Relaxed structures from a DFT study of these cases:
- an N vacancy with added 2 H near the interface of SiO2 on GaN(1-100)
- an N vacancy near the interface of SiO2 on GaN(1-100)

They can include metastable forms and reference structures, such as a clean host or a free molecule. Learned potentials proposed many of the starting structures, and made any amorphous part.

A periodic cell (Ga80H4N79O70Si35, charge -2, net moment 1 μB), relaxed in r2SCAN:
268
Lattice="12.7344 0 0 0 10.3688 0 -0.7418 0.9081 25.2844" pbc="T T T"
N 10.876 4.719 0.406
Ga 10.896 2.745 0.582
N 4.564 4.869 0.625
Ga 10.922 7.951 0.631
Ga 1.384 8.065 0.606
N 10.842 9.906 0.629
N 1.458 10.057 0.582
Ga 1.394 2.818 0.673
N 7.695 4.637 0.684
N 1.386 4.771 0.656
Ga 7.724 8.039 0.663
Ga 4.585 2.912 0.797
Ga 4.54 8.088 0.79
N 4.615 10.044 0.804
Ga 7.722 2.725 0.935
N 7.689 10.009 0.876
Ga 12.512 0.259 1.487
Ga 9.321 5.385 1.54
Ga 12.471 5.444 1.467
N 12.503 2.21 1.556
Ga 2.955 5.505 1.595
N 9.323 7.333 1.589
N 12.536 7.397 1.566
Ga 9.335 0.234 1.708
Ga 2.98 0.309 1.682
N 9.395 2.178 1.708
N 2.973 2.26 1.666
Ga 6.157 5.454 1.654
N 2.914 7.448 1.656
N 6.151 7.397 1.655
Ga 6.141 0.293 1.821
N 6.104 2.232 1.819
N 12.491 4.808 3.333
Ga 12.5 2.847 3.408
N 2.96 4.833 3.422
N 9.328 4.797 3.4
Ga 9.325 7.994 3.437
Ga 12.516 8.029 3.409
N 12.516 9.995 3.351
Ga 9.358 2.846 3.513
Ga 2.956 2.879 3.498
N 6.139 4.825 3.481
Ga 2.935 8.05 3.491
Ga 6.145 8.026 3.5
N 2.959 10.008 3.478
N 9.332 9.952 3.499
Ga 6.138 2.877 3.603
N 6.136 9.975 3.584
Ga 10.928 5.442 4.338
Ga 1.34 5.453 4.339
N 10.929 7.39 4.331
Ga 10.946 0.248 4.362
Ga 1.343 0.273 4.36
Ga 7.753 0.254 4.445
N 1.346 2.229 4.359
N 4.527 2.228 4.443
N 7.762 2.212 4.433
N 10.948 2.204 4.388
Ga 7.752 5.446 4.393
Ga 4.534 5.467 4.405
N 1.347 7.403 4.372
N 4.536 7.411 4.393
N 7.74 7.39 4.386
Ga 4.532 0.274 4.451
Ga 1.353 2.86 6.216
Ga 10.924 2.855 6.23
N 1.353 4.813 6.176
N 4.546 4.816 6.228
N 7.742 4.808 6.22
N 10.914 4.806 6.176
Ga 1.364 8.036 6.224
Ga 7.721 8.034 6.239
Ga 10.912 8.031 6.182
N 1.361 9.995 6.183
N 10.925 9.987 6.184
Ga 4.541 2.865 6.277
Ga 7.751 2.856 6.274
Ga 4.543 8.04 6.25
N 4.541 9.992 6.251
N 7.735 9.986 6.252
Ga 9.342 0.263 7.143
Ga 12.509 0.262 7.125
N 2.939 2.216 7.132
N 12.505 2.215 7.127
Ga 12.499 5.448 7.141
N 2.96 7.405 7.141
N 9.322 7.394 7.09
N 12.494 7.393 7.074
Ga 2.941 0.261 7.154
Ga 6.136 0.258 7.174
N 6.15 2.216 7.159
N 9.343 2.218 7.167
Ga 6.146 5.45 7.165
Ga 9.341 5.446 7.158
Ga 2.936 5.456 7.153
N 6.13 7.401 7.166
Ga -0.245 8.025 8.925
Ga 9.319 8.039 8.938
N -0.232 9.989 8.928
Ga -0.237 2.862 8.975
Ga 2.951 2.855 8.977
Ga 6.152 2.859 9.008
Ga 9.335 2.861 9.03
N -0.243 4.802 8.964
N 2.943 4.804 8.97
N 6.152 4.812 8.991
N 9.336 4.802 8.988
Ga 2.953 8.038 9.027
Ga 6.112 8.029 9.042
N 2.957 9.989 8.962
N 6.135 9.981 8.985
N 9.327 10 8.954
N 1.355 2.208 9.843
N 1.345 7.381 9.775
N 10.881 7.37 9.773
N 4.556 2.188 9.866
N 7.733 2.228 9.95
N 10.927 2.239 9.933
Ga 7.757 5.429 9.943
Ga 1.336 5.464 9.935
Ga 4.532 5.455 9.91
N 7.745 7.383 9.862
Ga 1.358 10.61 9.893
Ga 4.535 10.591 9.931
Ga 7.733 10.638 9.887
Ga 10.933 10.648 9.877
Ga 10.93 5.438 9.971
N 4.527 7.406 10.012
Ga 11.139 8.018 11.629
Ga 1.363 2.885 11.656
Ga 4.537 2.859 11.676
N 4.552 4.806 11.699
Ga 0.961 7.96 11.703
Ga 7.847 8.045 11.671
N 1.38 9.927 11.657
N 4.544 9.944 11.743
N 7.739 9.996 11.685
N 10.912 10.003 11.654
Ga 7.726 2.865 11.82
Ga 10.987 2.875 11.81
N 7.791 4.805 11.793
N 10.959 4.828 11.835
N 1.323 4.855 11.765
Ga 4.578 8.002 11.956
N 2.946 2.187 12.51
N -0.15 2.04 12.61
N 9.348 2.181 12.649
N 9.454 7.452 12.61
Ga -0.207 10.392 12.647
Ga 9.355 10.609 12.581
N 6.104 2.155 12.724
Ga 6.143 5.412 12.665
Ga 2.947 5.493 12.727
N 6.341 7.356 12.67
Ga 2.911 10.532 12.688
Ga 6.138 10.551 12.671
Ga 9.382 5.478 12.789
Ga -0.201 5.526 13.03
N 3.469 7.236 13.348
H 9.359 2.465 13.632
O -0.115 9.044 13.973
Si 2.895 2.822 14.148
Si 0.061 2.603 14.244
O 2.809 4.402 14.163
O 5.975 4.433 14.195
Si 9.397 8.187 14.232
O 6.197 9.575 14.216
O 9.412 9.788 14.184
H 2.848 10.205 14.171
Si 5.765 2.857 14.32
O -0.297 4.143 14.307
Si 6.52 8.004 14.313
Si 12.22 7.554 14.504
O 9.29 5.045 14.581
O 1.546 2.2 14.802
O 4.291 2.349 14.815
O 7.999 7.687 14.893
Si 3.896 7.375 15.011
O 10.656 7.604 15.034
O 11.782 1.644 15.086
O 5.507 7.135 15.214
O 6.705 2.212 15.444
O 3.791 8.852 15.769
O 0.225 7.144 15.891
O 3.119 6.346 16.013
Si 9.313 4.65 16.128
O 10.201 3.306 16.299
Si 11.298 2.179 16.52
O 7.865 4.175 16.689
Si 7.218 2.72 16.879
O 8.14 1.465 17.26
O -0.183 2.819 17.313
O 9.81 5.702 17.269
Si 3.98 9.148 17.343
O 10.712 0.938 17.373
Si 0.202 7.486 17.457
Si 2.938 6.396 17.617
O 0.497 9.079 17.564
O 2.875 10.292 17.695
O 6.17 2.907 18.092
O 1.387 6.552 18.071
O 3.715 7.734 18.117
O 5.366 9.641 18.058
Si 9.339 1.067 18.212
O 11.59 7.223 18.307
O 3.57 5.095 18.352
Si 1.481 9.982 18.452
Si 10.198 6.473 18.625
Si 0.397 2.519 18.781
O 0.774 0.965 18.929
O 9.024 10.043 18.896
O 1.671 3.441 18.988
O 9.006 7.485 19.068
O 9.506 2.279 19.282
Si 3.1 3.969 19.419
Si 5.714 2.502 19.576
O 4.117 2.726 19.551
O 1.84 9.087 19.729
Si 5.683 9.801 19.657
Si 8.596 8.835 19.846
O 6.081 0.977 19.934
O 12.043 2.91 19.903
O 10.433 5.558 19.97
O 6.982 8.905 20.091
Si 10.626 2.379 20.447
O 4.364 9.48 20.574
O 6.407 3.388 20.758
Si 2.928 8.751 20.847
O 3.014 4.601 20.904
O 3.232 7.179 20.899
O 10.851 0.871 20.953
O 8.136 5.327 21.162
O 5.401 5.759 21.209
O 9.467 8.994 21.228
Si 9.736 5.046 21.34
O 10.055 3.461 21.504
Si 6.657 4.775 21.539
Si 3.803 5.841 21.54
O 12.086 8.976 21.779
Si 10.72 9.87 21.797
O 2.097 9.128 22.178
O 10.324 5.735 22.721
Si 0.607 9.29 22.792
O 3.442 5.806 23.129
O 0.326 10.881 23.098
O 6.669 4.693 23.164
O 10.528 10.412 23.306
O 2.63 0.935 23.822
O 8.211 11.07 23.797
O 8.251 6.622 23.925
O 5.426 11.117 23.862
Si 9.857 6.47 24.098
O 5.612 6.841 24.1
Si 1.091 1.312 24.247
Si 6.878 5.874 24.241
O 0.547 8.437 24.159
Si 9.748 1.045 24.269
O 10.1 2.61 24.348
O 0.773 2.874 24.348
O 10.426 7.932 24.346
Si 4.023 6.651 24.365
H 7.019 8.763 24.436
Si 6.863 1.2 24.525
Si 4.029 1.341 24.486
O 4.079 2.937 24.531
O 3.472 8.136 24.502
O 6.968 2.772 24.65
H 0.676 6.026 24.977

A periodic cell (Ga80H4N79O70Si35, charge +2, net moment 1 μB), relaxed in r2SCAN:
268
Lattice="12.7344 0 0 0 10.3688 0 -0.7418 0.9081 25.2844" pbc="T T T"
N 10.87 4.715 0.508
Ga 10.89 2.741 0.617
Ga 1.391 2.799 0.649
N 4.564 4.84 0.598
Ga 10.925 7.946 0.641
Ga 1.385 8.047 0.6
N 10.842 9.901 0.642
N 1.453 10.033 0.581
N 7.702 4.629 0.716
N 1.376 4.755 0.654
Ga 7.734 8.021 0.678
Ga 4.584 2.886 0.771
Ga 4.538 8.057 0.757
N 4.612 10.014 0.804
Ga 7.722 2.709 0.932
N 7.69 9.983 0.896
Ga 12.514 0.248 1.475
Ga 12.479 5.44 1.484
N 12.508 2.197 1.567
Ga 6.148 5.439 1.633
Ga 9.314 5.383 1.579
Ga 2.959 5.487 1.558
N 9.334 7.328 1.627
N 12.541 7.391 1.586
Ga 9.333 0.222 1.712
Ga 2.977 0.291 1.661
N 2.97 2.242 1.658
N 9.387 2.165 1.734
N 2.918 7.427 1.654
N 6.146 7.379 1.659
Ga 6.136 0.275 1.811
N 6.098 2.214 1.816
Ga 12.507 2.844 3.398
N 2.963 4.829 3.413
N 9.333 4.794 3.442
N 12.501 4.805 3.36
Ga 12.524 8.033 3.408
N 12.519 9.995 3.367
Ga 9.359 2.842 3.515
Ga 2.958 2.874 3.469
N 6.14 4.821 3.483
Ga 2.938 8.045 3.471
Ga 6.149 8.021 3.487
Ga 9.341 7.997 3.451
N 2.958 10.002 3.481
N 9.342 9.951 3.524
Ga 6.137 2.872 3.581
N 6.14 9.968 3.595
Ga 1.347 0.277 4.341
Ga 10.939 5.448 4.332
Ga 1.352 5.456 4.314
Ga 4.532 0.274 4.425
Ga 7.757 0.255 4.429
Ga 10.955 0.253 4.357
N 1.353 2.23 4.368
N 4.526 2.227 4.442
N 7.759 2.212 4.442
N 10.956 2.207 4.406
Ga 7.75 5.45 4.375
Ga 4.535 5.468 4.37
N 1.352 7.407 4.396
N 4.536 7.411 4.403
N 7.749 7.393 4.407
N 10.949 7.396 4.381
Ga 1.36 2.875 6.189
Ga 4.546 2.879 6.242
Ga 7.753 2.869 6.247
Ga 10.934 2.869 6.213
N 1.362 4.829 6.182
N 4.551 4.83 6.224
N 7.748 4.821 6.229
N 10.931 4.824 6.198
Ga 7.746 8.049 6.226
Ga 10.945 8.049 6.205
Ga 1.368 8.057 6.214
Ga 4.548 8.055 6.225
N 1.362 10.012 6.202
N 10.941 10.002 6.218
N 4.543 10.004 6.257
N 7.748 9.998 6.268
Ga 2.948 0.289 7.119
Ga 6.142 0.281 7.136
Ga 9.349 0.283 7.123
Ga 12.521 0.285 7.119
N 2.945 2.239 7.134
N 12.514 2.236 7.146
Ga 2.949 5.475 7.107
Ga 6.15 5.471 7.119
Ga 9.345 5.467 7.116
Ga 12.518 5.474 7.106
N 9.353 7.417 7.141
N 6.152 2.236 7.157
N 9.347 2.237 7.175
N -0.206 7.425 7.183
N 2.955 7.425 7.164
N 6.142 7.42 7.159
Ga -0.225 2.896 8.948
Ga 2.966 2.894 8.937
Ga 9.351 8.073 8.948
Ga 6.155 2.889 8.967
Ga 9.326 2.892 8.99
N 2.953 4.847 8.961
N 6.156 4.842 8.979
N 9.344 4.843 8.986
N -0.219 4.851 8.973
Ga -0.184 8.075 9.01
Ga 2.975 8.076 8.986
Ga 6.137 8.071 8.979
N -0.214 10.028 8.986
N 2.963 10.024 8.967
N 6.139 10.018 8.978
N 9.334 10.028 8.983
N 1.366 2.244 9.85
Ga 10.918 10.679 9.842
N 4.561 2.243 9.863
N 10.924 2.263 9.93
Ga 1.373 5.525 9.867
Ga 4.552 5.496 9.857
Ga 7.743 5.472 9.873
Ga 10.937 5.497 9.867
N 7.763 7.421 9.868
N 10.933 7.445 9.925
Ga 1.398 10.657 9.857
Ga 4.549 10.656 9.886
Ga 7.72 10.687 9.857
N 7.734 2.273 9.952
N 4.545 7.446 9.959
N 1.422 7.469 9.998
Ga 1.406 2.978 11.601
Ga 7.743 8.118 11.638
Ga 4.559 2.902 11.654
Ga 10.906 2.941 11.735
N 1.346 4.922 11.702
N 4.56 4.859 11.674
Ga 10.964 8.093 11.733
N 1.391 10 11.746
N 4.514 10.023 11.716
N 10.935 10.029 11.743
N 7.714 10.051 11.677
Ga 7.692 2.885 11.801
N 7.764 4.842 11.782
N 10.909 4.885 11.769
Ga 4.559 8.085 11.807
Ga 1.475 8.068 11.88
Ga -0.193 10.763 12.344
N 2.947 2.299 12.511
Ga 9.327 5.601 12.525
O -0.178 7.398 12.518
N 9.335 2.237 12.644
N -0.175 2.269 12.571
Ga 2.979 5.478 12.625
N 6.228 7.394 12.592
Ga 9.293 10.675 12.598
N 6.091 2.199 12.737
Ga 6.117 5.442 12.664
Ga -0.217 5.466 12.728
N 9.347 7.518 12.695
Ga 6.11 10.607 12.669
Ga 2.978 10.696 12.725
N 3.046 7.432 13.054
H 9.359 2.492 13.633
O 2.875 4.529 14.14
Si 0.029 2.79 14.243
Si 2.897 2.942 14.151
O -0.213 4.376 14.237
O 6.064 4.46 14.196
Si 6.279 8.011 14.244
O 6.025 9.586 14.183
O 9.147 9.879 14.201
H 2.831 10.34 14.193
Si 9.14 8.295 14.317
Si 5.773 2.895 14.356
O 1.507 2.356 14.75
O 4.271 2.436 14.813
O 5.11 7.078 14.883
Si 3.532 7.513 14.864
O 7.745 7.662 14.87
O 11.673 1.884 15.036
Si 11.22 6.47 15.128
O 10.03 5.324 15.161
O 10.428 7.883 15.182
O 6.644 2.182 15.481
O 3.646 8.938 15.654
O 2.65 6.528 15.803
O -0.447 6.561 16.294
O 8.149 4.002 16.384
Si 9.605 4.594 16.595
Si 11.488 2.071 16.651
Si 7.383 2.645 16.834
O 10.624 3.401 16.861
O 8.306 1.368 17.097
O 0.21 2.365 17.246
Si 3.867 9.108 17.277
O 10.797 0.808 17.366
Si 2.742 6.346 17.449
O 0.424 8.887 17.465
Si -0.012 7.334 17.673
O 2.721 10.185 17.667
O 9.71 5.665 17.759
O 3.649 7.612 17.893
O 3.376 4.963 17.986
O 5.26 9.585 17.964
O 6.56 3.04 18.146
O 1.265 6.442 18.103
Si 9.386 0.912 18.186
Si 1.379 9.762 18.469
O 11.486 7.325 18.691
Si 0.522 2.268 18.84
O 8.99 9.871 18.799
O 0.724 0.695 19.134
O 1.784 3.171 19.13
Si 10.161 6.486 19.08
O 9.479 2.099 19.29
O 4.319 2.863 19.332
Si 3.157 3.962 19.265
Si 5.877 2.553 19.535
O 8.894 7.39 19.453
O 1.814 8.758 19.633
Si 5.593 9.839 19.566
O 6.115 0.983 19.727
O 12.003 2.827 19.681
Si 8.483 8.862 19.958
O 6.861 8.94 20.075
O 10.581 5.542 20.307
Si 10.669 2.26 20.394
O 4.221 9.658 20.432
O 3.117 4.743 20.669
Si 2.918 8.737 20.811
O 10.989 0.771 20.878
O 6.485 3.275 20.851
O 3.527 7.274 20.939
O 5.545 5.681 21.171
O 8.252 5.139 21.315
O 9.334 9.153 21.315
O 10.173 3.284 21.533
Si 3.954 5.847 21.48
Si 6.735 4.672 21.623
Si 9.832 4.867 21.569
O 12.012 8.89 21.831
Si 10.707 9.868 21.83
O 2.03 9.104 22.094
Si 0.571 9.239 22.789
O 10.394 5.513 22.96
O 3.538 5.745 23.056
O 0.321 10.834 23.088
O 6.642 4.665 23.241
O 10.553 10.477 23.31
O 2.626 0.882 23.818
O 8.213 11.042 23.813
O 8.281 6.583 23.948
O 5.428 11.071 23.871
O 5.633 6.853 24.127
Si 1.087 1.273 24.23
Si 9.875 6.422 24.2
O 0.566 8.396 24.162
Si 9.736 1.061 24.285
O 0.768 2.836 24.339
Si 6.891 5.873 24.273
Si 4.038 6.614 24.322
O 10.06 2.629 24.381
O 10.442 7.898 24.376
Si 6.86 1.165 24.534
Si 4.026 1.303 24.475
O 4.071 2.898 24.517
O 3.45 8.086 24.479
H 7.077 8.73 24.457
O 6.964 2.735 24.666
H 0.651 6.018 24.977

A periodic cell (Ga80H4N79O70Si35, charge +2, net moment 1 μB), relaxed in r2SCAN:
268
Lattice="12.7344 0 0 0 10.3688 0 -0.7418 0.9081 25.2844" pbc="T T T"
N 10.887 4.697 0.421
Ga 10.905 2.724 0.581
N 4.568 4.84 0.625
Ga 10.934 7.932 0.638
Ga 1.393 8.045 0.603
N 10.853 9.884 0.637
N 1.463 10.034 0.6
Ga 1.403 2.797 0.678
N 7.705 4.614 0.692
N 1.393 4.75 0.67
Ga 7.736 8.018 0.688
Ga 4.591 2.885 0.797
Ga 4.548 8.06 0.793
N 4.62 10.015 0.826
Ga 7.731 2.702 0.94
N 7.698 9.986 0.901
Ga 12.52 0.24 1.483
Ga 9.332 5.365 1.537
Ga 12.478 5.427 1.462
N 12.511 2.191 1.574
Ga 6.164 5.43 1.643
Ga 2.966 5.485 1.589
N 9.343 7.314 1.626
N 12.548 7.378 1.59
Ga 9.349 0.212 1.711
Ga 2.985 0.286 1.685
N 2.98 2.237 1.687
N 9.406 2.157 1.724
N 2.92 7.426 1.677
N 6.157 7.373 1.686
Ga 6.147 0.27 1.829
N 6.111 2.209 1.835
Ga 12.512 2.834 3.405
N 2.971 4.821 3.442
N 9.348 4.784 3.424
N 12.507 4.796 3.356
Ga 12.533 8.018 3.416
N 12.53 9.982 3.378
Ga 9.375 2.831 3.511
Ga 2.968 2.866 3.497
N 6.152 4.813 3.5
Ga 2.943 8.036 3.497
Ga 6.159 8.009 3.515
Ga 9.353 7.98 3.455
N 9.354 9.938 3.527
N 2.968 9.993 3.506
Ga 6.15 2.864 3.6
N 6.151 9.958 3.613
Ga 1.352 5.444 4.334
Ga 10.947 5.434 4.338
Ga 7.772 0.242 4.441
Ga 10.965 0.238 4.368
Ga 1.354 0.266 4.36
Ga 4.544 0.263 4.449
N 1.357 2.221 4.388
N 10.965 2.195 4.419
Ga 7.769 5.436 4.384
Ga 4.546 5.457 4.398
N 1.356 7.396 4.424
N 4.54 7.402 4.435
N 7.766 7.38 4.426
N 10.96 7.383 4.398
N 4.538 2.217 4.466
N 7.778 2.201 4.453
Ga 1.366 2.862 6.211
Ga 10.946 2.856 6.229
N 1.365 4.817 6.21
N 7.766 4.809 6.247
N 10.944 4.811 6.214
Ga 1.374 8.043 6.245
Ga 7.761 8.032 6.247
Ga 10.961 8.033 6.225
N 1.373 9.999 6.224
N 10.955 9.987 6.234
Ga 4.558 2.867 6.268
Ga 7.77 2.856 6.262
N 4.556 4.82 6.258
Ga 4.551 8.04 6.261
N 4.555 9.99 6.284
N 7.762 9.983 6.281
Ga -0.202 0.27 7.14
Ga 2.959 0.272 7.144
Ga 9.361 0.267 7.139
Ga 9.363 5.448 7.148
Ga 2.949 5.46 7.144
Ga 6.166 5.455 7.148
Ga 12.522 5.458 7.147
Ga 6.159 0.267 7.159
N -0.211 2.224 7.174
N 2.953 2.226 7.159
N 6.168 2.223 7.176
N 9.363 2.222 7.195
N -0.194 7.412 7.229
N 2.953 7.412 7.22
N 6.153 7.405 7.18
N 9.373 7.399 7.166
Ga -0.215 2.887 8.978
Ga 2.977 2.884 8.96
Ga 6.175 2.876 8.988
Ga 9.34 2.882 9.012
N -0.217 4.84 9.023
N 2.942 4.84 9.011
N 6.17 4.829 9.009
N 9.366 4.83 9.022
Ga 9.365 8.048 8.972
Ga 6.152 8.053 8.999
N -0.198 10.012 9.012
N 2.976 10.001 8.997
N 6.16 10.002 9.004
N 9.35 10.002 8.996
Ga -0.171 8.061 9.056
Ga 2.975 8.056 9.051
Ga 10.925 10.677 9.848
N 1.381 2.23 9.877
N 4.573 2.228 9.878
Ga 7.767 5.448 9.931
Ga 1.359 5.497 9.944
Ga 4.561 5.479 9.886
N 7.775 7.402 9.879
Ga 1.414 10.645 9.879
Ga 4.568 10.639 9.907
Ga 7.746 10.666 9.888
N 7.753 2.249 9.968
N 10.938 2.252 9.957
Ga 10.939 5.455 9.969
N 4.558 7.429 9.995
N 10.969 7.414 9.984
N 1.404 7.445 10.129
Ga 1.432 2.921 11.64
Ga 4.58 2.895 11.667
N 4.553 4.852 11.706
Ga 7.77 8.08 11.651
Ga 10.864 8.129 11.732
N 4.545 10 11.739
N 7.746 10.026 11.712
N 10.919 10.041 11.729
Ga 7.715 2.881 11.813
Ga 10.911 2.879 11.783
N 7.78 4.821 11.798
N 1.329 4.89 11.793
Ga 4.605 8.066 11.841
N 1.43 9.992 11.769
N 10.903 4.832 11.852
Ga 1.55 8.091 11.99
Ga -0.189 10.689 12.36
N 2.983 2.274 12.542
N -0.135 2.191 12.601
N 6.263 7.384 12.628
N 6.106 2.191 12.728
N 9.336 2.208 12.697
Ga 2.994 5.443 12.7
Ga 6.149 5.427 12.666
N 9.34 7.456 12.671
Ga 6.142 10.601 12.68
Ga 3.02 10.68 12.75
Ga 9.3 10.656 12.669
Ga 9.303 5.458 12.827
Ga -0.243 5.12 12.898
O -0.248 7.879 13.017
N 3.086 7.404 13.127
H 9.355 2.517 13.673
Si 2.933 2.886 14.197
O 2.804 4.467 14.191
O 6.005 4.468 14.199
O 6.116 9.599 14.207
O 9.348 9.773 14.238
H 2.881 10.277 14.204
Si 0.094 2.568 14.313
Si 5.806 2.891 14.341
Si 6.372 8.024 14.274
Si 9.231 8.184 14.284
O -0.271 4.122 14.418
Si 12.028 7.194 14.498
O 9.365 5.104 14.608
O 1.593 2.21 14.812
O 4.323 2.408 14.839
O 5.216 7.116 14.944
Si 3.638 7.509 14.935
O 7.83 7.665 14.909
O 10.577 7.622 15.001
O 11.833 1.538 15.057
O 6.755 2.201 15.407
O 3.684 8.945 15.705
O 0.217 7.255 15.764
O 2.882 6.446 15.875
O 10.209 3.206 16.14
Si 9.349 4.582 16.142
Si 11.275 2.074 16.503
O 7.893 4.133 16.654
Si 7.236 2.681 16.881
O 8.137 1.411 17.233
O 10.668 0.825 17.299
O -0.224 2.739 17.286
O 9.884 5.604 17.275
Si 3.927 9.175 17.322
Si 0.15 7.534 17.419
Si 2.843 6.39 17.521
O 0.5 9.105 17.47
O 2.837 10.317 17.686
O 1.289 6.533 17.967
O 3.651 7.713 17.982
O 5.335 9.611 17.996
O 6.173 2.908 18.052
Si 9.325 1.001 18.203
O 3.485 5.072 18.183
O 11.512 7.279 18.189
Si 1.452 9.975 18.454
Si 10.179 6.451 18.632
Si 0.375 2.495 18.778
O 0.727 0.934 18.943
O 1.657 3.413 18.909
O 9.002 9.986 18.876
O 8.958 7.44 19.023
O 9.544 2.25 19.208
Si 3.079 3.979 19.337
Si 5.71 2.508 19.549
O 4.119 2.761 19.479
Si 5.656 9.796 19.613
O 1.808 9.003 19.667
Si 8.558 8.786 19.838
O 6.065 0.97 19.858
O 12.03 2.904 19.887
O 10.469 5.583 19.978
O 6.941 8.881 20.046
Si 10.614 2.355 20.431
O 4.307 9.514 20.489
O 6.422 3.374 20.725
O 2.995 4.654 20.795
Si 2.901 8.746 20.822
O 10.814 0.842 20.926
O 3.272 7.195 20.873
O 8.145 5.326 21.132
O 5.407 5.73 21.187
O 9.447 8.948 21.203
Si 9.741 5.041 21.339
O 10.03 3.446 21.462
Si 6.671 4.76 21.523
Si 3.811 5.839 21.509
O 12.067 8.961 21.77
Si 10.694 9.841 21.785
O 2.063 9.137 22.135
O 10.328 5.709 22.725
Si 0.584 9.279 22.789
O 6.697 4.673 23.148
O 3.445 5.787 23.097
O 0.307 10.867 23.111
O 10.508 10.387 23.291
O 2.627 0.888 23.841
O 8.209 11.043 23.818
O 8.263 6.605 23.944
O 5.427 11.078 23.885
Si 9.868 6.45 24.103
O 5.614 6.806 24.106
Si 6.89 5.848 24.236
O 0.554 8.423 24.157
Si 9.748 1.022 24.268
Si 1.092 1.288 24.253
Si 4.022 6.618 24.349
O 10.107 2.586 24.355
O 0.784 2.851 24.363
O 10.447 7.906 24.365
Si 6.861 1.176 24.539
Si 4.028 1.306 24.495
O 4.074 2.901 24.541
O 3.467 8.101 24.514
H 7.034 8.716 24.467
O 6.959 2.749 24.662
H 0.684 5.999 24.988
